Relaxed structures from a DFT study of these cases:
- the reaction MoF6 → MoF5* + F* at a full inhibitor layer of acetic acid (bound by AcOH + OH* → C2H3O2* + H2O; 5.4 per nm²), less one molecule per cell, on amorphous Al2O3 with 7.2 OH per nm²
- the reaction [C2H3O2]* + MoF6 → F* + [C2H3O2]MoF5* at a full inhibitor layer of acetic acid (bound by AcOH + OH* → C2H3O2* + H2O; 5.4 per nm²), less one molecule per cell, on amorphous Al2O3 with 7.2 OH per nm²
- the reaction O-H* + MoF6 → O-MoF5* + HF at a full inhibitor layer of acetic acid (bound by AcOH + OH* → C2H3O2* + H2O; 5.4 per nm²), less one molecule per cell, on amorphous Al2O3 with 7.2 OH per nm²
- MoF6 adsorbed on a full inhibitor layer of acetic acid (bound by AcOH + OH* → C2H3O2* + H2O; 5.4 per nm²), less one molecule per cell, on amorphous Al2O3 with 7.2 OH per nm²
- the reaction O-H* + MoF6 → O-MoF5* + HF at a full inhibitor layer of acetic acid (bound by AcOH + OH* → C2H3O2* + H2O; 5.4 per nm²) on amorphous Al2O3 with 7.2 OH per nm²
- the reaction [C2H3O2]* + MoF6 → F* + [C2H3O2]MoF5* at a full inhibitor layer of acetic acid (bound by AcOH + OH* → C2H3O2* + H2O; 5.4 per nm²) on amorphous Al2O3 with 7.2 OH per nm²
- MoF6 adsorbed on a full inhibitor layer of acetic acid (bound by AcOH + OH* → C2H3O2* + H2O; 5.4 per nm²) on amorphous Al2O3 with 7.2 OH per nm²

They can include metastable forms and reference structures, such as a clean host or a free molecule. Learned potentials proposed many of the starting structures, and made any amorphous part.

A slab (Al36C12F6H26MoO67), relaxed in r2SCAN+rVV10 with the first 52 atoms held:
148
Lattice="10.3634 0 0 -0.0736 10.699 0 0 0 30" pbc="T T F"
H 0.559 4.656 6
H 9.607 0.713 6.199
H 5.632 10.403 6.731
O 0.467 5.129 6.829
O 9.748 10.666 6.761
H 9.216 6.821 7.071
O 5.081 10.394 7.52
H 5.85 3.325 7.611
H 1.074 0.032 7.696
O 8.667 6.339 7.703
O 9.895 2.857 7.856
O 7.309 9.059 7.923
O 7.394 1.112 8.008
O 5.21 2.731 8.013
O 2.407 3.369 8.13
Al 9.449 4.684 8.081
Al 1.776 5.05 8.104
O 2.843 6.349 8.106
Al 8.641 10.293 8.097
O 1.708 0.529 8.281
Al 1.059 2.227 8.485
Al 5.694 1.061 8.626
O 7.882 4.029 8.639
O 9.609 8.793 8.656
Al 8.473 2.212 8.85
Al 5.698 9.097 8.78
Al 8.071 7.672 8.858
O 3.776 9.044 9.201
Al 3.864 3.176 9.336
O 0.419 4.942 9.326
O 9.387 0.712 9.424
Al 3.141 7.388 9.432
O 4.031 1.361 9.509
O 6.329 7.542 9.528
Al 2.936 10.63 9.5
O 5.972 10.427 9.972
Al 6.879 4.149 10.114
O 0.801 2.328 10.245
O 5.134 4.168 10.174
Al 10.305 8.272 10.16
O 1.593 7.613 10.329
O 9.011 7.104 10.36
O 7.605 2.534 10.503
O 2.728 4.054 10.619
Al 0.226 0.58 10.739
O 4.096 6.629 10.674
Al 0.954 4.024 10.781
O 1.936 10.629 10.955
O 7.274 5.504 11.122
Al 5.875 6.843 11.183
O 9.971 9.604 11.252
Al 4.009 4.947 11.604
Al 5.905 10.14 11.627
Al 8.889 5.901 11.662
O 10.031 4.518 11.905
Al 8.069 1.902 12.088
Al 2.001 7.327 12.114
O 6.397 8.485 12.141
O 9.738 1.287 12.241
O 6.905 0.647 12.522
O 2.417 5.664 12.538
O 5.289 5.94 12.625
O 4.461 10.622 12.56
Al 2.584 10.473 12.678
O 0.345 7.52 12.77
O 4.439 3.657 12.912
Al 10.081 9.165 12.93
O 2.9 8.613 13.019
O 7.7 3.249 13.167
O 2.351 1.493 13.287
O 8.584 5.949 13.397
O 0.902 10.261 13.559
Al 0.463 1.283 13.714
Al 6.064 3.558 13.753
Al 9.48 4.324 13.781
Al 5.642 0.473 13.915
Al 6.94 8.565 13.878
O 8.724 8.628 13.936
Al 3.55 2.528 14.044
O 0.161 2.927 14.257
Al 2.101 5.4 14.271
Al 5.08 6.156 14.326
Al 9.673 6.979 14.419
O 5.309 2.071 14.489
O 0.403 5.539 14.585
O 5.482 7.851 14.642
Al 3.641 8.339 14.658
O 6.775 10.144 14.731
O 3.4 6.51 14.774
O 2.701 3.841 14.914
O 6.114 4.888 15.001
O 4.103 10.242 15.048
O 9.574 0.906 15.264
O 8.697 4.01 15.487
O 0.395 8.017 15.532
H 2.111 3.545 15.642
O 8.274 6.767 15.761
Al 8.137 10.624 15.752
O 3.235 1.373 15.885
Al 9.743 2.635 15.904
O 2.47 8.578 16.043
C 3.785 0.292 16.081
Al 7.553 5.159 16.062
H 8.282 7.491 16.413
C 1.296 8.214 16.376
O 7.235 1.033 16.81
O 0.944 3.002 16.826
O 8.3 9.252 16.897
F 4.385 3.879 17.21
F 2.249 5.446 17.166
F 4.484 6.263 17.262
C 4.131 10.554 17.438
H 5.275 0.089 17.48
O 8.82 2.4 17.544
H 4.014 9.483 17.583
C 7.739 1.788 17.715
H 0.901 0.573 17.772
O 7.04 5 17.761
C 0.993 8.088 17.832
C 1.489 2.612 17.92
H 0.379 7.201 18.005
H 0.422 8.966 18.145
H 3.694 0.429 18.205
C 8.286 9.417 18.216
Mo 3.599 5.067 18.396
O 9.145 5.417 18.368
H 6.855 7.81 18.433
H 1.905 8.04 18.421
C 1.042 1.331 18.544
O 2.402 3.226 18.511
C 7.99 5.161 18.671
H 6.148 2.667 18.761
O 8.783 10.385 18.761
H 0.069 1.482 19.007
C 6.961 1.966 18.966
C 7.657 8.302 18.985
H 8.443 7.566 19.174
H 1.751 1.002 19.298
H 6.523 1.019 19.272
F 4.398 6.316 19.533
F 4.427 3.948 19.624
F 2.212 5.436 19.561
H 7.59 2.362 19.756
H 7.299 8.669 19.944
C 7.533 5.07 20.1
H 6.623 4.489 20.211
H 7.313 6.081 20.45
H 8.339 4.677 20.718

A slab (Al36C12F6H26MoO67), relaxed in r2SCAN+rVV10 with the first 52 atoms held:
148
Lattice="10.3634 0 0 -0.0736 10.699 0 0 0 30" pbc="T T F"
H 0.559 4.656 6
H 9.607 0.713 6.199
H 5.632 10.403 6.731
O 0.467 5.129 6.829
O 9.748 10.666 6.761
H 9.216 6.821 7.071
O 5.081 10.394 7.52
H 5.85 3.325 7.611
H 1.074 0.032 7.696
O 8.667 6.339 7.703
O 9.895 2.857 7.856
O 7.309 9.059 7.923
O 7.394 1.112 8.008
O 5.21 2.731 8.013
O 2.407 3.369 8.13
Al 9.449 4.684 8.081
Al 1.776 5.05 8.104
O 2.843 6.349 8.106
Al 8.641 10.293 8.097
O 1.708 0.529 8.281
Al 1.059 2.227 8.485
Al 5.694 1.061 8.626
O 7.882 4.029 8.639
O 9.609 8.793 8.656
Al 8.473 2.212 8.85
Al 5.698 9.097 8.78
Al 8.071 7.672 8.858
O 3.776 9.044 9.201
Al 3.864 3.176 9.336
O 0.419 4.942 9.326
O 9.387 0.712 9.424
Al 3.141 7.388 9.432
O 4.031 1.361 9.509
O 6.329 7.542 9.528
Al 2.936 10.63 9.5
O 5.972 10.427 9.972
Al 6.879 4.149 10.114
O 0.801 2.328 10.245
O 5.134 4.168 10.174
Al 10.305 8.272 10.16
O 1.593 7.613 10.329
O 9.011 7.104 10.36
O 7.605 2.534 10.503
O 2.728 4.054 10.619
Al 0.226 0.58 10.739
O 4.096 6.629 10.674
Al 0.954 4.024 10.781
O 1.936 10.629 10.955
O 7.274 5.504 11.122
Al 5.875 6.843 11.183
O 9.971 9.604 11.252
Al 4.009 4.947 11.604
Al 5.892 10.151 11.625
Al 8.891 5.903 11.667
O 10.037 4.525 11.906
Al 8.073 1.895 12.085
Al 2.006 7.333 12.117
O 6.402 8.5 12.121
O 9.738 1.286 12.236
O 6.907 0.641 12.526
O 2.44 5.676 12.545
O 5.284 5.942 12.627
O 4.46 10.624 12.574
Al 2.576 10.475 12.685
O 0.344 7.509 12.763
O 4.429 3.639 12.892
Al 10.075 9.153 12.932
O 2.898 8.614 13.042
O 7.71 3.247 13.157
O 2.352 1.488 13.31
O 8.59 5.932 13.409
O 0.89 10.263 13.543
Al 0.453 1.279 13.716
Al 6.061 3.554 13.706
Al 9.479 4.314 13.78
Al 5.651 0.48 13.928
Al 6.94 8.614 13.85
O 8.713 8.589 13.931
Al 3.554 2.526 14.064
O 0.159 2.928 14.236
Al 2.134 5.386 14.266
Al 5.098 6.175 14.335
Al 9.681 6.961 14.426
O 5.328 2.082 14.487
O 0.436 5.54 14.595
O 5.491 7.884 14.59
Al 3.672 8.361 14.676
O 3.42 6.509 14.827
O 6.802 10.173 14.761
O 2.728 3.848 14.945
O 6.112 4.866 14.943
O 4.137 10.254 15.067
O 9.561 0.922 15.264
O 8.705 4.013 15.504
O 0.435 8.076 15.454
H 2.097 3.544 15.656
Al 8.154 10.634 15.811
O 3.283 1.401 15.888
Al 9.775 2.642 15.908
O 8.421 6.686 15.859
Al 7.515 5.156 16.02
C 3.804 0.308 16.092
O 2.484 8.586 16.053
C 1.4 7.939 16.239
H 8.23 7.509 16.351
O 0.968 3.038 16.742
O 8.368 9.183 16.855
O 7.309 0.978 16.983
O 5.704 6.571 17.169
H 0.512 6.304 17.285
C 1.307 7.035 17.422
C 4.094 10.559 17.46
H 5.213 0.167 17.585
O 8.889 2.425 17.573
H 2.26 6.534 17.592
H 4.047 9.48 17.573
O 6.958 4.832 17.701
C 7.83 1.806 17.812
C 1.607 3.01 17.898
C 5.985 5.671 17.966
O 2.479 3.824 18.148
C 8.767 9.279 18.117
H 3.557 0.373 18.199
H 1.046 0.982 18.347
H 1.089 7.647 18.301
H 8.773 7.158 18.486
O 9.32 10.27 18.555
C 1.224 1.925 18.863
H 6.082 2.317 18.884
H 4.398 4.788 19.033
H 7.348 8.012 19.047
C 8.435 8.08 18.96
C 7.109 2.017 19.099
C 5.24 5.457 19.243
H 0.28 2.191 19.341
F 1.832 9.523 19.484
H 7.079 1.069 19.638
H 1.995 1.826 19.625
H 4.832 6.402 19.598
H 7.599 2.781 19.694
H 8.879 8.181 19.947
H 5.872 4.995 19.998
F 4.252 8.894 20.187
F 2.279 7.297 20.702
Mo 2.644 9.058 21.061
F 3.095 0.125 21.378
F 1.049 9.222 21.939
F 3.46 8.578 22.629

A slab (Al36C12F6H26MoO67), relaxed in r2SCAN+rVV10 with the first 52 atoms held:
148
Lattice="10.3634 0 0 -0.0736 10.699 0 0 0 30" pbc="T T F"
H 0.559 4.656 6
H 9.607 0.713 6.199
H 5.632 10.403 6.731
O 0.467 5.129 6.829
O 9.748 10.666 6.761
H 9.216 6.821 7.071
O 5.081 10.394 7.52
H 5.85 3.325 7.611
H 1.074 0.032 7.696
O 8.667 6.339 7.703
O 9.895 2.857 7.856
O 7.309 9.059 7.923
O 7.394 1.112 8.008
O 5.21 2.731 8.013
O 2.407 3.369 8.13
Al 9.449 4.684 8.081
Al 1.776 5.05 8.104
O 2.843 6.349 8.106
Al 8.641 10.293 8.097
O 1.708 0.529 8.281
Al 1.059 2.227 8.485
Al 5.694 1.061 8.626
O 7.882 4.029 8.639
O 9.609 8.793 8.656
Al 8.473 2.212 8.85
Al 5.698 9.097 8.78
Al 8.071 7.672 8.858
O 3.776 9.044 9.201
Al 3.864 3.176 9.336
O 0.419 4.942 9.326
O 9.387 0.712 9.424
Al 3.141 7.388 9.432
O 4.031 1.361 9.509
O 6.329 7.542 9.528
Al 2.936 10.63 9.5
O 5.972 10.427 9.972
Al 6.879 4.149 10.114
O 0.801 2.328 10.245
O 5.134 4.168 10.174
Al 10.305 8.272 10.16
O 1.593 7.613 10.329
O 9.011 7.104 10.36
O 7.605 2.534 10.503
O 2.728 4.054 10.619
Al 0.226 0.58 10.739
O 4.096 6.629 10.674
Al 0.954 4.024 10.781
O 1.936 10.629 10.955
O 7.274 5.504 11.122
Al 5.875 6.843 11.183
O 9.971 9.604 11.252
Al 4.009 4.947 11.604
Al 5.907 10.139 11.627
Al 8.89 5.899 11.661
O 10.03 4.515 11.905
Al 8.071 1.904 12.089
Al 2.001 7.328 12.113
O 6.397 8.483 12.143
O 9.74 1.288 12.241
O 6.908 0.648 12.52
O 2.413 5.665 12.536
O 5.289 5.94 12.625
O 4.464 10.623 12.56
Al 2.585 10.476 12.677
O 0.345 7.521 12.769
O 4.436 3.658 12.916
Al 10.081 9.167 12.93
O 2.9 8.616 13.017
O 7.705 3.252 13.17
O 2.35 1.495 13.287
O 8.582 5.949 13.394
O 0.901 10.262 13.562
Al 0.461 1.283 13.715
Al 6.064 3.563 13.75
Al 9.473 4.322 13.784
Al 5.646 0.478 13.912
Al 6.94 8.561 13.882
O 8.724 8.633 13.935
Al 3.551 2.526 14.056
O 0.153 2.922 14.265
Al 2.094 5.4 14.269
Al 5.075 6.155 14.326
Al 9.671 6.98 14.416
O 5.319 2.075 14.488
O 0.396 5.536 14.582
O 5.475 7.852 14.643
Al 3.637 8.336 14.657
O 6.77 10.143 14.729
O 3.395 6.51 14.77
O 2.694 3.843 14.913
O 6.111 4.889 14.998
O 4.1 10.254 15.047
O 9.561 0.902 15.271
O 8.693 4.012 15.498
O 0.399 8.009 15.53
H 2.108 3.549 15.645
O 8.256 6.776 15.739
Al 8.129 10.61 15.759
O 3.241 1.397 15.865
Al 9.732 2.63 15.909
O 2.471 8.586 16.039
C 3.756 0.297 16.067
Al 7.547 5.165 16.061
H 8.295 7.475 16.415
C 1.295 8.23 16.375
O 0.931 3.004 16.837
O 7.229 0.992 16.856
O 8.291 9.24 16.899
F 2.222 5.468 17.14
F 4.362 3.915 17.21
F 4.471 6.288 17.249
O 8.81 2.388 17.549
H 4.535 9.609 17.469
C 3.951 10.525 17.456
C 7.737 1.765 17.738
O 7.026 5.039 17.759
C 0.984 8.143 17.83
H 0.672 0.653 17.912
C 1.463 2.642 17.947
H 4.55 0.634 17.968
H 0.355 7.273 18.026
H 3.009 10.36 17.976
H 0.412 9.031 18.118
H 6.769 7.726 18.224
C 8.168 9.396 18.215
Mo 3.563 5.109 18.385
O 9.077 5.67 18.367
H 1.894 8.099 18.424
O 2.396 3.253 18.513
C 0.977 1.407 18.635
C 7.939 5.349 18.671
H 6.225 2.721 18.839
O 8.786 10.243 18.832
C 7.191 8.479 18.888
C 6.985 1.952 19.005
H 0.087 1.658 19.212
H 1.737 1.032 19.315
H 6.488 1.028 19.289
H 6.374 9.091 19.278
F 2.156 5.445 19.538
F 4.287 6.418 19.51
F 4.437 4.039 19.62
H 7.671 8.012 19.746
H 7.656 2.276 19.795
C 7.448 5.303 20.089
H 6.573 5.945 20.195
H 7.112 4.301 20.344
H 8.239 5.614 20.767

A slab (Al36C12F6H26MoO67), relaxed in r2SCAN+rVV10 with the first 52 atoms held:
148
Lattice="10.3634 0 0 -0.0736 10.699 0 0 0 30" pbc="T T F"
H 0.559 4.656 6
H 9.607 0.713 6.199
H 5.632 10.403 6.731
O 0.467 5.129 6.829
O 9.748 10.666 6.761
H 9.216 6.821 7.071
O 5.081 10.394 7.52
H 5.85 3.325 7.611
H 1.074 0.032 7.696
O 8.667 6.339 7.703
O 9.895 2.857 7.856
O 7.309 9.059 7.923
O 7.394 1.112 8.008
O 5.21 2.731 8.013
O 2.407 3.369 8.13
Al 9.449 4.684 8.081
Al 1.776 5.05 8.104
O 2.843 6.349 8.106
Al 8.641 10.293 8.097
O 1.708 0.529 8.281
Al 1.059 2.227 8.485
Al 5.694 1.061 8.626
O 7.882 4.029 8.639
O 9.609 8.793 8.656
Al 8.473 2.212 8.85
Al 5.698 9.097 8.78
Al 8.071 7.672 8.858
O 3.776 9.044 9.201
Al 3.864 3.176 9.336
O 0.419 4.942 9.326
O 9.387 0.712 9.424
Al 3.141 7.388 9.432
O 4.031 1.361 9.509
O 6.329 7.542 9.528
Al 2.936 10.63 9.5
O 5.972 10.427 9.972
Al 6.879 4.149 10.114
O 0.801 2.328 10.245
O 5.134 4.168 10.174
Al 10.305 8.272 10.16
O 1.593 7.613 10.329
O 9.011 7.104 10.36
O 7.605 2.534 10.503
O 2.728 4.054 10.619
Al 0.226 0.58 10.739
O 4.096 6.629 10.674
Al 0.954 4.024 10.781
O 1.936 10.629 10.955
O 7.274 5.504 11.122
Al 5.875 6.843 11.183
O 9.971 9.604 11.252
Al 4.009 4.947 11.604
Al 5.909 10.137 11.627
Al 8.889 5.899 11.659
O 10.031 4.516 11.905
Al 8.07 1.902 12.089
Al 2.001 7.328 12.113
O 6.398 8.482 12.145
O 9.739 1.287 12.242
O 6.908 0.646 12.523
O 2.414 5.664 12.538
O 5.288 5.94 12.626
O 4.463 10.623 12.558
Al 2.586 10.475 12.677
O 0.346 7.524 12.773
O 4.437 3.657 12.914
Al 10.083 9.171 12.93
O 2.901 8.614 13.015
O 7.7 3.25 13.169
O 2.35 1.497 13.283
O 8.585 5.95 13.391
O 0.905 10.263 13.562
Al 0.463 1.284 13.714
Al 6.062 3.559 13.753
Al 9.479 4.326 13.782
Al 5.643 0.474 13.913
Al 6.94 8.56 13.887
O 8.725 8.643 13.934
Al 3.549 2.528 14.047
O 0.157 2.926 14.26
Al 2.096 5.401 14.272
Al 5.074 6.156 14.326
Al 9.672 6.985 14.412
O 5.311 2.071 14.49
O 0.398 5.54 14.584
O 5.473 7.853 14.643
Al 3.634 8.339 14.657
O 6.77 10.144 14.736
O 3.395 6.51 14.776
O 2.698 3.843 14.915
O 6.109 4.888 15
O 4.094 10.246 15.041
O 9.569 0.904 15.266
O 8.696 4.012 15.494
O 0.379 8.011 15.544
H 2.11 3.547 15.645
O 8.237 6.789 15.719
Al 8.143 10.605 15.753
O 3.23 1.38 15.877
Al 9.737 2.632 15.905
O 2.457 8.587 16.031
C 3.777 0.296 16.073
Al 7.552 5.17 16.052
H 8.294 7.476 16.408
C 1.284 8.233 16.38
O 7.253 1 16.848
O 0.937 2.993 16.83
O 8.297 9.241 16.9
F 4.378 3.882 17.222
F 2.233 5.438 17.175
F 4.472 6.26 17.275
C 4.119 10.558 17.43
H 5.26 0.104 17.474
O 8.822 2.397 17.556
H 4.01 9.486 17.571
C 7.745 1.778 17.737
H 0.867 0.561 17.757
O 7.07 5.024 17.763
C 0.985 8.15 17.837
C 1.481 2.593 17.922
H 0.386 7.261 18.041
H 0.385 9.019 18.122
H 3.676 0.428 18.197
H 6.774 7.664 18.161
C 8.127 9.376 18.214
O 9.137 5.679 18.276
Mo 3.581 5.064 18.408
H 1.899 8.141 18.426
C 1.028 1.307 18.536
O 2.398 3.2 18.515
C 8.034 5.293 18.632
H 6.219 2.75 18.796
C 7.115 8.452 18.829
O 8.722 10.209 18.867
H 0.064 1.46 19.019
C 6.968 1.976 18.985
H 6.246 9.053 19.109
H 1.743 0.96 19.275
H 6.453 1.061 19.264
F 4.352 6.329 19.545
F 4.428 3.956 19.633
F 2.185 5.404 19.572
H 7.616 2.304 19.791
H 7.515 8.035 19.75
C 7.686 5.106 20.082
H 6.651 4.812 20.233
H 8.36 4.36 20.504
H 7.891 6.034 20.615

A slab (Al36C12F5H25MoO67), relaxed in r2SCAN+rVV10 with the first 52 atoms held:
146
Lattice="10.3634 0 0 -0.0736 10.699 0 0 0 30" pbc="T T F"
H 0.559 4.656 6
H 9.607 0.713 6.199
H 5.632 10.403 6.731
O 0.467 5.129 6.829
O 9.748 10.666 6.761
H 9.216 6.821 7.071
O 5.081 10.394 7.52
H 5.85 3.325 7.611
H 1.074 0.032 7.696
O 8.667 6.339 7.703
O 9.895 2.857 7.856
O 7.309 9.059 7.923
O 7.394 1.112 8.008
O 5.21 2.731 8.013
O 2.407 3.369 8.13
Al 9.449 4.684 8.081
Al 1.776 5.05 8.104
O 2.843 6.349 8.106
Al 8.641 10.293 8.097
O 1.708 0.529 8.281
Al 1.059 2.227 8.485
Al 5.694 1.061 8.626
O 7.882 4.029 8.639
O 9.609 8.793 8.656
Al 8.473 2.212 8.85
Al 5.698 9.097 8.78
Al 8.071 7.672 8.858
O 3.776 9.044 9.201
Al 3.864 3.176 9.336
O 0.419 4.942 9.326
O 9.387 0.712 9.424
Al 3.141 7.388 9.432
O 4.031 1.361 9.509
O 6.329 7.542 9.528
Al 2.936 10.63 9.5
O 5.972 10.427 9.972
Al 6.879 4.149 10.114
O 0.801 2.328 10.245
O 5.134 4.168 10.174
Al 10.305 8.272 10.16
O 1.593 7.613 10.329
O 9.011 7.104 10.36
O 7.605 2.534 10.503
O 2.728 4.054 10.619
Al 0.226 0.58 10.739
O 4.096 6.629 10.674
Al 0.954 4.024 10.781
O 1.936 10.629 10.955
O 7.274 5.504 11.122
Al 5.875 6.843 11.183
O 9.971 9.604 11.252
Al 4.009 4.947 11.604
Al 5.908 10.123 11.623
Al 8.888 5.908 11.655
O 10.032 4.529 11.889
Al 8.088 1.878 12.075
Al 2 7.33 12.127
O 6.391 8.466 12.134
O 9.761 1.295 12.236
O 6.916 0.63 12.508
O 2.46 5.681 12.604
O 5.274 5.943 12.615
O 4.463 10.599 12.56
O 0.338 7.53 12.737
Al 2.591 10.503 12.701
Al 10.088 9.181 12.929
O 4.409 3.667 12.972
O 7.736 3.245 13.128
O 2.903 8.579 13.076
O 2.392 1.522 13.374
O 8.552 5.959 13.375
O 0.917 10.28 13.549
Al 0.458 1.297 13.742
Al 6.096 3.536 13.706
Al 9.467 4.307 13.749
Al 5.655 0.459 13.902
Al 6.943 8.54 13.869
O 8.721 8.624 13.899
Al 3.593 2.52 14.213
O 0.236 2.965 14.25
Al 2.05 5.336 14.294
Al 5.122 6.134 14.312
Al 9.654 6.993 14.378
O 5.385 2.064 14.469
O 0.36 5.541 14.475
O 5.445 7.837 14.62
Al 3.647 8.369 14.711
O 6.75 10.1 14.713
O 6.197 4.869 14.91
O 3.416 6.395 14.969
O 9.449 0.944 15.14
O 4.092 10.254 15.061
O 2.986 4.013 15.212
O 8.727 4.011 15.441
O 0.422 8.008 15.462
O 8.25 6.798 15.725
Al 8.078 10.648 15.754
O 3.381 1.456 15.892
Al 9.73 2.614 15.893
Al 7.598 5.157 16.028
C 3.808 0.319 16.096
O 2.473 8.552 16.067
H 8.284 7.514 16.389
C 1.268 8.241 16.357
F 1.634 5.39 16.625
O 7.082 0.987 16.781
F 5.027 5.959 16.784
O 0.794 2.567 16.93
Mo 3.437 4.96 16.869
O 8.302 9.281 16.895
F 4.7 3.61 16.953
O 8.638 2.4 17.476
H 4.61 9.652 17.492
C 3.96 10.524 17.476
O 1.15 0.531 17.75
C 7.57 1.78 17.663
O 7.223 4.972 17.76
C 0.88 8.2 17.788
C 0.923 1.718 17.925
H 2.991 10.296 17.921
H 4.465 0.648 18.042
H 0.222 7.348 17.956
H 0.367 9.138 18.011
F 3.196 6.376 18.059
O 9.372 5.373 18.204
C 8.25 9.432 18.22
F 2.834 3.996 18.294
H 6.959 7.717 18.447
H 1.757 8.134 18.423
C 8.246 5.093 18.584
H 6.099 2.808 18.761
O 8.58 10.452 18.787
C 6.796 1.981 18.918
H 8.624 7.517 18.992
C 7.785 8.214 18.957
H 6.242 1.081 19.165
C 0.769 2.282 19.315
H 0.513 3.338 19.296
H 7.471 2.235 19.728
H -0.011 1.702 19.813
H 1.694 2.13 19.872
C 7.931 4.911 20.045
H 7.507 8.481 19.973
H 6.88 4.699 20.222
H 8.551 4.105 20.437
H 8.219 5.816 20.58

A slab (Al36C12F6H26MoO67), relaxed in r2SCAN+rVV10 with the first 52 atoms held:
148
Lattice="10.3634 0 0 -0.0736 10.699 0 0 0 30" pbc="T T F"
H 0.559 4.656 6
H 9.607 0.713 6.199
H 5.632 10.403 6.731
O 0.467 5.129 6.829
O 9.748 10.666 6.761
H 9.216 6.821 7.071
O 5.081 10.394 7.52
H 5.85 3.325 7.611
H 1.074 0.032 7.696
O 8.667 6.339 7.703
O 9.895 2.857 7.856
O 7.309 9.059 7.923
O 7.394 1.112 8.008
O 5.21 2.731 8.013
O 2.407 3.369 8.13
Al 9.449 4.684 8.081
Al 1.776 5.05 8.104
O 2.843 6.349 8.106
Al 8.641 10.293 8.097
O 1.708 0.529 8.281
Al 1.059 2.227 8.485
Al 5.694 1.061 8.626
O 7.882 4.029 8.639
O 9.609 8.793 8.656
Al 8.473 2.212 8.85
Al 5.698 9.097 8.78
Al 8.071 7.672 8.858
O 3.776 9.044 9.201
Al 3.864 3.176 9.336
O 0.419 4.942 9.326
O 9.387 0.712 9.424
Al 3.141 7.388 9.432
O 4.031 1.361 9.509
O 6.329 7.542 9.528
Al 2.936 10.63 9.5
O 5.972 10.427 9.972
Al 6.879 4.149 10.114
O 0.801 2.328 10.245
O 5.134 4.168 10.174
Al 10.305 8.272 10.16
O 1.593 7.613 10.329
O 9.011 7.104 10.36
O 7.605 2.534 10.503
O 2.728 4.054 10.619
Al 0.226 0.58 10.739
O 4.096 6.629 10.674
Al 0.954 4.024 10.781
O 1.936 10.629 10.955
O 7.274 5.504 11.122
Al 5.875 6.843 11.183
O 9.971 9.604 11.252
Al 4.009 4.947 11.604
Al 8.87 5.897 11.65
Al 5.927 10.095 11.641
O 10.042 4.548 11.896
Al 8.088 1.928 12.086
Al 1.981 7.32 12.088
O 6.476 8.456 12.138
O 9.751 1.298 12.227
O 6.984 0.609 12.49
O 2.46 5.685 12.534
O 5.298 5.949 12.64
Al 2.581 10.51 12.687
O 4.513 10.61 12.683
O 0.359 7.586 12.821
O 4.44 3.624 12.876
O 2.79 8.646 12.941
Al 10.042 9.238 12.945
O 7.679 3.267 13.141
O 2.344 1.528 13.248
O 8.611 5.964 13.399
O 0.875 10.3 13.614
Al 0.446 1.33 13.715
Al 6.053 3.631 13.753
Al 9.545 4.357 13.764
Al 5.815 0.557 13.869
Al 6.881 8.522 13.964
O 8.757 8.645 14.004
Al 3.584 2.5 14.076
O 0.15 2.957 14.247
Al 2.204 5.332 14.253
Al 5.135 6.306 14.342
Al 9.771 6.969 14.302
O 5.139 8.117 14.375
O 5.38 2.091 14.493
O 0.522 5.572 14.496
Al 3.416 8.337 14.582
O 6.75 10.126 14.786
O 3.411 6.496 14.86
O 2.85 3.863 14.972
O 6.091 4.925 14.992
O 9.423 0.982 15.186
F 6.994 7.12 15.155
O 3.432 10.045 15.258
O 8.714 4.169 15.405
O 3.189 1.471 15.72
Al 7.682 5.5 15.841
O 1.687 8.036 15.775
Al 8.138 10.591 15.799
Al 9.577 2.686 15.869
C 2.997 0.28 15.997
H 2.666 3.76 15.966
O 9.145 6.748 15.997
H 8.844 7.592 16.387
H 1.082 0.162 16.849
O 0.63 2.766 16.913
C 2.046 7.575 16.854
O 8.659 9.262 16.89
O 7.138 0.754 16.977
C 2.117 0.025 17.175
O 3.308 7.875 17.246
O 8.378 2.555 17.346
H 0.334 6.442 17.342
O 2.465 3.807 17.541
C 7.404 1.823 17.617
O 7.125 5.468 17.552
F 5.952 7.989 17.571
H 2.135 9.753 17.632
C 1.406 3.218 17.822
C 1.301 6.71 17.764
H 2.316 0.792 17.919
H 1.912 5.811 17.926
C 9.089 9.608 18.102
O 9.598 0.02 18.343
H 5.827 3.014 18.329
F 4.569 9.949 18.435
O 9.114 5.231 18.556
C 7.894 5.326 18.6
C 6.47 2.215 18.711
H 1.199 7.192 18.741
Mo 4.51 8.123 18.677
H 9.14 7.55 18.755
H 5.849 1.375 19.01
F 4.467 6.316 18.982
C 8.947 8.546 19.147
C 0.991 2.996 19.244
H 0.593 1.988 19.359
H 0.17 3.69 19.448
H 7.911 8.567 19.496
H 7.033 2.61 19.554
F 3.037 8.384 19.766
H 1.816 3.185 19.927
H 6.182 4.923 19.863
C 7.184 5.339 19.931
H 9.594 8.764 19.994
F 5.57 8.287 20.171
H 7.092 6.379 20.255
H 7.781 4.814 20.673
